Relaxed surfaces of Lu3InO (Pm-3m)

Miller indices refer to the conventional cell with roughly a = 4.6 Å. A slab's termination, or an adsorbate's site, needn't be the most stable one. Unless it was free, the lattice is the bulk crystal's, which may come from another functional.

A (100) slab (6 In, 18 Lu and 6 O atoms), relaxed in r2SCAN with the first 10 atoms held:
30
Lattice="6.5578 0 0 0 6.5578 0 0 0 26.8327" pbc="T T F"
O 3.279 0 12.257
Lu 1.639 1.639 12.257
Lu 4.918 1.639 12.257
O 0 3.279 12.257
Lu 1.639 4.918 12.257
Lu 4.918 4.918 12.257
In 0 0 14.576
Lu 3.279 0 14.576
Lu 0 3.279 14.576
In 3.279 3.279 14.576
Lu 1.616 0.008 6.863
Lu 1.663 3.287 6.863
Lu 4.916 1.647 7.412
Lu 4.921 4.926 7.412
O 3.532 0.005 7.742
O 6.305 3.284 7.742
In 0.012 0.001 9.932
Lu 3.225 0 9.91
Lu 0.054 3.279 9.91
In 3.267 3.28 9.932
O 3.28 0 16.939
Lu 1.64 1.64 16.917
Lu 4.919 1.639 16.916
O 6.557 3.279 16.939
Lu 1.639 4.918 16.917
Lu 4.918 4.918 16.916
In 0 0 19.078
In 3.279 3.279 19.078
Lu 3.279 0 19.266
Lu 0 3.279 19.266

A (111) slab (6 In, 18 Lu and 6 O atoms), relaxed in r2SCAN with the first 10 atoms held:
30
Lattice="6.5578 0 0 3.2789 5.6792 0 0 0 29.9647" pbc="T T F"
O 3.279 1.893 12.974
Lu 1.639 0.947 14.313
Lu 4.918 0.947 14.313
Lu 3.279 3.786 14.313
In 6.558 3.786 14.313
O 0 0 15.652
In 3.279 1.893 16.99
Lu 6.558 1.893 16.99
Lu 4.918 4.733 16.99
Lu 8.197 4.733 16.99
O 0 0 7.948
Lu 6.558 1.912 8.787
Lu 4.935 4.723 8.787
Lu 8.181 4.723 8.787
In 3.279 1.893 9.059
O 6.558 3.786 10.304
In 0 0 11.615
Lu 3.279 0.005 11.616
Lu 1.644 2.837 11.616
Lu 4.914 2.837 11.616
O 6.558 3.786 18.318
In 0 0 19.722
Lu 4.924 2.843 19.677
Lu 8.192 2.843 19.677
Lu 6.558 5.673 19.677
O 3.279 1.893 20.952
In 6.558 3.786 22.26
Lu 1.666 0.962 22.486
Lu 4.892 0.962 22.486
Lu 3.279 3.755 22.486

A (221) slab (7 In, 21 Lu and 7 O atoms), relaxed in r2SCAN with the first 12 atoms held:
35
Lattice="6.5578 0 0 3.2789 9.8367 0 0 0 26.0598" pbc="T T F"
Lu 3.279 2.186 11.484
In 6.558 2.186 11.484
O 3.279 4.372 12.257
Lu 4.918 9.29 12.257
Lu 8.197 9.29 12.257
Lu 3.279 6.558 13.03
In 6.558 6.558 13.03
Lu 1.639 3.825 13.803
Lu 4.918 3.825 13.803
O 3.279 8.744 13.803
In 3.279 1.093 14.576
Lu 6.558 1.093 14.576
O 6.558 1.423 8.003
Lu 6.558 3.491 8.125
In 3.279 3.25 8.532
Lu 1.652 0.603 9.02
Lu 4.905 0.603 9.02
O 6.558 5.421 9.308
Lu 6.558 7.638 9.71
In 3.279 7.716 10.03
Lu 1.673 4.95 10.628
Lu 4.885 4.95 10.628
O 6.558 9.8 10.711
O 6.558 3.204 15.358
Lu 4.913 8.198 15.362
Lu 8.203 8.198 15.362
Lu 6.558 5.427 16.056
In 3.279 5.478 16.093
O 6.558 7.644 16.815
Lu 1.611 2.761 17.075
Lu 4.947 2.761 17.075
In 3.279 9.742 17.622
Lu 6.558 9.78 17.889
Lu 4.959 6.968 18.467
Lu 8.156 6.968 18.467

A (111) slab (12 In, 36 Lu and 12 O atoms), relaxed in r2SCAN:
60
Lattice="6.5578 0 0 0 11.3585 0 0 0 31.3033" pbc="T T F"
O 0 11.348 7.986
Lu 1.659 0.96 8.807
Lu 4.899 0.96 8.807
Lu 3.279 3.761 8.802
Lu 1.614 6.631 8.8
Lu 4.944 6.631 8.8
Lu 0 9.432 8.819
In 0 3.794 9.045
In 3.279 9.457 9.06
O 3.279 1.908 10.323
O 0 7.561 10.343
In 0 -0.001 11.627
Lu 1.632 2.84 11.622
Lu 4.926 2.84 11.622
Lu 0 5.672 11.628
In 3.279 5.679 11.571
Lu 1.643 8.524 11.627
Lu 4.915 8.524 11.627
Lu 3.279 11.355 11.62
O 0 3.786 12.983
O 3.279 9.468 12.988
Lu 0 1.892 14.315
In 3.279 1.894 14.32
Lu 1.641 4.735 14.31
Lu 4.917 4.735 14.31
In 0 7.572 14.325
Lu 3.279 7.568 14.307
Lu 1.638 10.412 14.316
Lu 4.92 10.412 14.316
O 3.279 5.68 15.649
O 0 0 15.654
Lu 1.638 0.944 16.993
Lu 4.92 0.944 16.993
In 0 3.785 16.983
Lu 3.279 3.787 16.988
Lu 1.641 6.625 16.988
Lu 4.916 6.625 16.988
Lu 0 9.47 16.996
In 3.279 9.466 16.978
O 3.279 1.894 18.32
O 0 7.57 18.316
In 0 0 19.732
Lu 3.279 0.007 19.675
Lu 1.647 2.84 19.681
Lu 4.911 2.84 19.681
Lu 0 5.683 19.683
In 3.279 5.68 19.677
Lu 1.636 8.513 19.677
Lu 4.922 8.513 19.677
O 0 3.771 20.98
O 3.279 9.477 20.961
In 0 7.58 22.243
In 3.279 1.885 22.258
Lu 0 1.918 22.502
Lu 1.62 4.719 22.496
Lu 4.937 4.719 22.496
Lu 3.279 7.606 22.485
Lu 1.665 10.407 22.503
Lu 4.893 10.407 22.503
O 3.279 5.69 23.317

A (221) slab (14 In, 42 Lu and 14 O atoms), relaxed in r2SCAN:
70
Lattice="6.5578 0 0 0 19.6735 0 0 0 26.0598" pbc="T T F"
Lu 3.279 0.276 7.499
In 0 0.031 7.751
Lu 1.613 17.035 8.175
Lu 4.945 17.035 8.175
Lu 1.679 7.251 8.421
Lu 4.879 7.251 8.421
O 3.279 2.198 8.561
O 0 12.127 8.692
Lu 3.279 4.424 8.939
Lu 0 14.221 8.931
In 3.279 14.24 9.147
In 0 4.521 9.261
Lu 1.653 11.357 9.707
Lu 4.905 11.357 9.707
Lu 1.595 1.767 9.909
Lu 4.963 1.767 9.909
O 0 16.436 9.905
O 3.279 6.519 10.051
In 3.279 18.607 10.634
Lu 0 18.623 10.667
In 0 8.692 10.82
Lu 3.279 8.713 10.869
O 3.279 10.943 11.367
Lu 1.643 15.842 11.381
Lu 4.915 15.842 11.381
O 0 1.126 11.485
Lu 1.644 5.968 11.546
Lu 4.914 5.968 11.546
Lu 3.279 13.097 12.117
In 0 13.106 12.157
Lu 0 3.275 12.349
In 3.279 3.282 12.299
O 3.279 15.282 12.942
Lu 1.639 0.546 13.03
Lu 4.918 0.546 13.03
Lu 1.639 10.383 13.03
Lu 4.918 10.383 13.03
O 0 5.484 13.118
Lu 3.279 17.491 13.711
In 0 17.485 13.761
Lu 0 7.669 13.943
In 3.279 7.66 13.903
Lu 1.635 14.798 14.514
Lu 4.923 14.798 14.514
O 3.279 19.64 14.575
Lu 1.636 4.925 14.679
Lu 4.922 4.925 14.679
O 0 9.824 14.693
Lu 0 12.053 15.191
In 3.279 12.074 15.24
Lu 3.279 2.143 15.393
In 0 2.159 15.426
O 0 14.247 16.009
O 3.279 4.331 16.155
Lu 1.684 18.999 16.151
Lu 4.874 18.999 16.151
Lu 1.626 9.41 16.353
Lu 4.932 9.41 16.353
In 3.279 16.245 16.799
In 0 6.526 16.913
Lu 3.279 6.545 17.129
Lu 0 16.342 17.12
O 3.279 8.64 17.368
O 0 18.568 17.499
Lu 1.6 13.516 17.639
Lu 4.958 13.516 17.639
Lu 1.666 3.732 17.885
Lu 4.892 3.732 17.885
In 3.279 1.062 18.309
Lu 0 0.817 18.561

A (221) slab (7 In, 21 Lu and 7 O atoms), relaxed in r2SCAN with the first 15 atoms held:
35
Lattice="6.5578 0 0 3.2789 9.8367 0 0 0 25.287" pbc="T T F"
Lu 1.639 0.546 10.711
Lu 4.918 0.546 10.711
O 6.558 5.465 10.711
In 3.279 7.651 11.484
Lu 6.558 7.651 11.484
O 3.279 0 12.257
Lu 1.639 4.918 12.257
Lu 4.918 4.918 12.257
Lu 3.279 2.186 13.03
In 6.558 2.186 13.03
O 3.279 4.372 13.803
Lu 4.918 9.29 13.803
Lu 8.197 9.29 13.803
Lu 3.279 6.558 14.576
In 6.558 6.558 14.576
Lu 1.605 1.813 7.577
Lu 4.953 1.813 7.577
O 3.279 6.725 7.971
Lu 3.279 8.816 8.188
In 6.558 8.847 8.447
Lu 4.935 5.982 9.003
Lu 8.18 5.982 9.003
O 6.558 1.104 9.231
In 3.279 3.265 9.972
Lu 6.558 3.287 10.014
O 3.279 8.774 15.319
Lu 1.681 3.766 15.396
Lu 4.877 3.766 15.396
In 3.279 1.022 16.038
Lu 6.558 1.105 16.338
O 6.558 3.342 16.742
Lu 4.896 8.158 17.036
Lu 8.22 8.158 17.036
In 3.279 5.511 17.523
Lu 6.558 5.266 17.797

A (211) slab (6 In, 18 Lu and 6 O atoms), relaxed in r2SCAN with the first 10 atoms held:
30
Lattice="6.5578 0 0 0 8.0317 0 0 0 25.6519" pbc="T T F"
Lu 1.639 2.677 11.406
Lu 4.918 2.677 11.406
O 0 1.339 12.353
In 0 5.354 12.353
Lu 3.279 5.354 12.353
Lu 1.639 0 13.299
Lu 4.918 0 13.299
Lu 0 2.677 14.246
In 3.279 2.677 14.246
O 3.279 6.693 14.246
Lu 1.591 -0.001 7.543
Lu 4.967 -0.001 7.543
Lu 3.279 2.704 8.431
In 0 2.626 8.63
O 0 6.698 8.655
Lu 1.627 5.311 9.449
Lu 4.931 5.311 9.449
In 3.279 0.015 10.422
O 3.279 3.991 10.446
Lu 0 8.028 10.48
Lu 1.647 5.342 15.187
Lu 4.911 5.342 15.187
In 0 0.001 16.057
O 0 4.049 16.159
Lu 3.279 7.969 16.303
Lu 1.611 2.681 17.273
Lu 4.946 2.681 17.273
O 3.279 1.491 17.688
In 3.279 5.247 17.85
Lu 0 5.436 18.039

A (311) slab (8 In, 24 Lu and 8 O atoms), relaxed in r2SCAN with the first 14 atoms held:
40
Lattice="6.5578 0 0 3.2789 10.8749 0 0 0 26.4251" pbc="T T F"
Lu 1.639 1.483 11.814
Lu 4.918 1.483 11.814
In 3.279 6.92 11.814
Lu 6.558 6.92 11.814
O 0 0 12.513
Lu 3.279 3.955 13.213
In 6.558 3.955 13.213
Lu 4.918 9.392 13.213
Lu 8.197 9.392 13.213
O 6.558 7.909 13.912
In 3.279 0.989 14.611
Lu 6.558 0.989 14.611
Lu 4.918 6.426 14.611
Lu 8.197 6.426 14.611
Lu 4.881 10.329 7.567
Lu 8.235 10.329 7.567
O 3.279 8.788 8.4
Lu 3.279 2.011 8.88
Lu 4.927 7.374 8.99
Lu 8.189 7.374 8.99
In 6.558 1.892 9.066
O 6.558 5.945 9.7
Lu 1.628 4.427 10.323
Lu 4.93 4.427 10.323
Lu 3.279 9.885 10.438
In 6.558 9.876 10.379
O 3.279 2.94 11.069
O 3.279 4.982 15.33
In 3.279 8.919 15.944
Lu 1.66 3.453 16.001
Lu 4.898 3.453 16.001
Lu 6.558 8.779 16.213
O 6.558 1.989 16.71
In 6.558 5.814 17.23
Lu 3.279 5.96 17.431
Lu 1.616 0.49 17.598
Lu 4.942 0.49 17.598
O 6.558 10.112 17.807
In 3.279 2.985 18.616
Lu 6.558 3.084 18.807

A (310) slab (14 In, 42 Lu and 14 O atoms), relaxed in r2SCAN:
70
Lattice="9.2742 0 0 0 14.6637 0 0 0 25.5046" pbc="T T F"
Lu 0.011 6.612 7.663
In 0.002 14.535 7.694
O 2.084 6.905 7.896
Lu 2.845 4.98 8.181
Lu 6.455 4.973 8.212
Lu 2.239 12.397 8.328
Lu 7.047 12.388 8.321
Lu 0.005 3.184 8.613
Lu 4.658 2.39 8.983
O 2.436 2.893 9.104
O 6.898 2.914 9.113
In 0.004 10.233 9.171
In 4.644 10.456 9.169
Lu 2.412 8.133 9.562
Lu 6.904 8.133 9.571
Lu 1.981 0.733 9.714
Lu 7.308 0.727 9.73
Lu 4.641 13.449 10.354
O 2.311 13.227 10.498
O 6.97 13.201 10.486
In 9.225 5.842 10.643
Lu 0.006 13.007 10.617
In 4.646 5.811 10.652
Lu 2.249 3.659 11.23
Lu 7.023 3.656 11.259
Lu 2.442 11.011 11.291
Lu 6.856 10.986 11.288
Lu 0.004 8.804 11.935
In 4.649 1.512 12.028
Lu 4.649 8.726 11.959
O 2.332 8.787 11.951
O 6.956 8.767 12.006
In 0.008 1.433 12.076
Lu 2.314 6.6 12.72
Lu 6.951 6.597 12.785
Lu 2.33 13.939 12.753
Lu 6.967 13.922 12.752
In 4.645 11.764 13.429
O 2.319 4.43 13.498
Lu 0.012 4.471 13.545
In 0.012 11.685 13.477
Lu 4.641 4.394 13.57
O 6.969 4.41 13.554
Lu 2.219 2.212 14.216
Lu 7.079 2.186 14.214
Lu 2.386 9.541 14.245
Lu 6.886 9.538 14.275
Lu 4.643 0.191 14.888
In 0.009 7.386 14.853
In 4.588 7.355 14.862
O 6.948 14.634 15.006
O 2.333 14.66 15.018
Lu 0.004 14.412 15.151
Lu 2.671 12.47 15.775
Lu 6.618 12.464 15.791
Lu 2.267 5.064 15.933
Lu 7.049 5.064 15.943
In 0.007 2.741 16.336
In 4.641 2.965 16.333
O 2.261 10.283 16.392
O 7.074 10.305 16.4
Lu 0.021 10.808 16.522
Lu 4.643 10.013 16.891
Lu 2.409 0.81 17.183
Lu 6.876 0.8 17.177
Lu 1.818 8.225 17.293
Lu 7.482 8.217 17.323
O 6.721 6.293 17.608
Lu 4.648 6.585 17.841
In 4.639 13.326 17.811

A (211) slab (12 In, 36 Lu and 12 O atoms), relaxed in r2SCAN:
60
Lattice="6.5578 0 0 0 16.0633 0 0 0 26.5985" pbc="T T F"
Lu 1.585 0.009 7.525
Lu 4.973 0.009 7.525
Lu 3.279 2.694 8.417
In 0 2.593 8.646
Lu 3.279 10.609 8.578
In 0 10.846 8.717
O 0 14.762 8.679
O 0 6.524 8.887
Lu 1.657 5.342 9.34
Lu 4.901 5.342 9.34
Lu 1.644 13.344 9.414
Lu 4.914 13.344 9.414
Lu 0 8.115 10.235
In 3.279 0.025 10.426
O 3.279 3.987 10.448
O 3.279 12.003 10.402
In 3.279 8.031 10.515
Lu 0 16.051 10.508
Lu 1.637 2.679 11.402
Lu 4.921 2.679 11.402
Lu 1.637 10.716 11.416
Lu 4.921 10.716 11.416
In 0 5.331 12.339
Lu 3.279 5.382 12.301
O 0 9.351 12.334
Lu 3.279 13.413 12.301
O 0 1.336 12.372
In 0 13.38 12.36
Lu 1.658 0.025 13.346
Lu 4.899 0.025 13.346
Lu 1.621 8.007 13.253
Lu 4.937 8.007 13.253
O 3.279 6.696 14.226
In 3.279 10.715 14.238
Lu 0 2.649 14.298
In 3.279 2.701 14.259
Lu 0 10.682 14.297
O 3.279 14.744 14.265
Lu 1.642 5.352 15.196
Lu 4.915 5.352 15.196
Lu 1.642 13.379 15.183
Lu 4.916 13.379 15.183
In 0 0 16.083
Lu 3.279 8.044 16.091
O 0 4.045 16.15
In 0 8.007 16.173
O 0 12.092 16.196
Lu 3.279 15.98 16.363
Lu 1.635 10.751 17.185
Lu 4.923 10.751 17.185
Lu 1.622 2.69 17.259
Lu 4.936 2.69 17.259
O 3.279 1.508 17.712
O 3.279 9.333 17.92
In 3.279 13.249 17.881
In 3.279 5.439 17.952
Lu 0 13.486 18.02
Lu 0 5.338 18.181
Lu 1.694 8.023 19.073
Lu 4.864 8.023 19.073

A (311) slab (16 In, 48 Lu and 16 O atoms), relaxed in r2SCAN:
80
Lattice="11.3585 0 0 -3.7862 12.5573 0 0 0 26.4251" pbc="T T F"
O 5.353 11.887 7.946
Lu 7.523 0.622 8.179
Lu 6.701 3.698 8.188
Lu 5.745 6.902 8.193
Lu 4.725 9.915 8.181
Lu 0.838 3.686 8.32
Lu -1.056 9.948 8.326
In 1.98 0.595 8.484
In 0.08 6.878 8.47
O 5.717 1.777 9.079
O 3.86 7.957 9.081
Lu 6.701 12.293 9.53
Lu 3.773 2.858 9.592
Lu 2.832 5.988 9.592
Lu 8.625 6.023 9.584
Lu 1.88 9.128 9.604
Lu 0.929 12.267 9.603
In 9.441 2.847 9.795
In 7.546 9.122 9.799
O 1.867 3.991 10.341
O -0.043 10.26 10.333
Lu 0.941 1.996 11.121
Lu 6.655 1.985 11.115
Lu -0.008 5.137 11.129
In 5.704 5.144 11.064
Lu -0.949 8.271 11.133
Lu 4.749 8.302 11.12
Lu -1.897 11.415 11.125
In 3.782 11.414 11.114
O 9.437 6.272 11.837
O 7.555 12.551 11.798
In 3.786 1.143 12.493
Lu 9.461 1.117 12.489
Lu 2.844 4.284 12.464
Lu 8.5 4.291 12.503
In 1.892 7.419 12.495
Lu 7.561 7.401 12.506
Lu 0.964 10.563 12.458
Lu 6.609 10.578 12.493
O 7.574 2.279 13.21
O 5.678 8.566 13.215
Lu 6.642 0.267 13.932
In 0.001 3.426 13.93
Lu 5.69 3.444 13.919
Lu 4.751 6.554 13.922
In -1.893 9.702 13.932
Lu 3.79 9.728 13.936
Lu 0.929 0.281 13.967
Lu -0.951 6.561 13.961
O 3.815 4.573 14.588
O 1.911 10.851 14.628
Lu 8.503 2.543 15.305
Lu 2.842 2.573 15.292
Lu 1.901 5.708 15.296
Lu 0.952 8.849 15.304
Lu 6.596 8.86 15.31
Lu 0.004 11.987 15.3
In 5.684 11.988 15.311
In 7.548 5.701 15.361
O 1.936 0.585 16.092
O 0.026 6.854 16.084
In 5.705 1.723 16.626
In 3.81 7.997 16.63
Lu 0.013 1.717 16.821
Lu 4.626 4.822 16.841
Lu -0.939 4.857 16.833
Lu -1.88 7.987 16.833
Lu -2.822 11.135 16.822
Lu 2.764 11.109 16.895
O 9.392 2.888 17.344
O 7.535 9.068 17.346
In -0.087 10.25 17.941
In 1.813 3.967 17.955
Lu 2.949 0.897 18.099
Lu 1.055 7.159 18.105
Lu 8.526 0.93 18.244
Lu 7.507 3.943 18.232
Lu 6.551 7.147 18.237
Lu 5.728 10.222 18.246
O 4.112 11.515 18.479
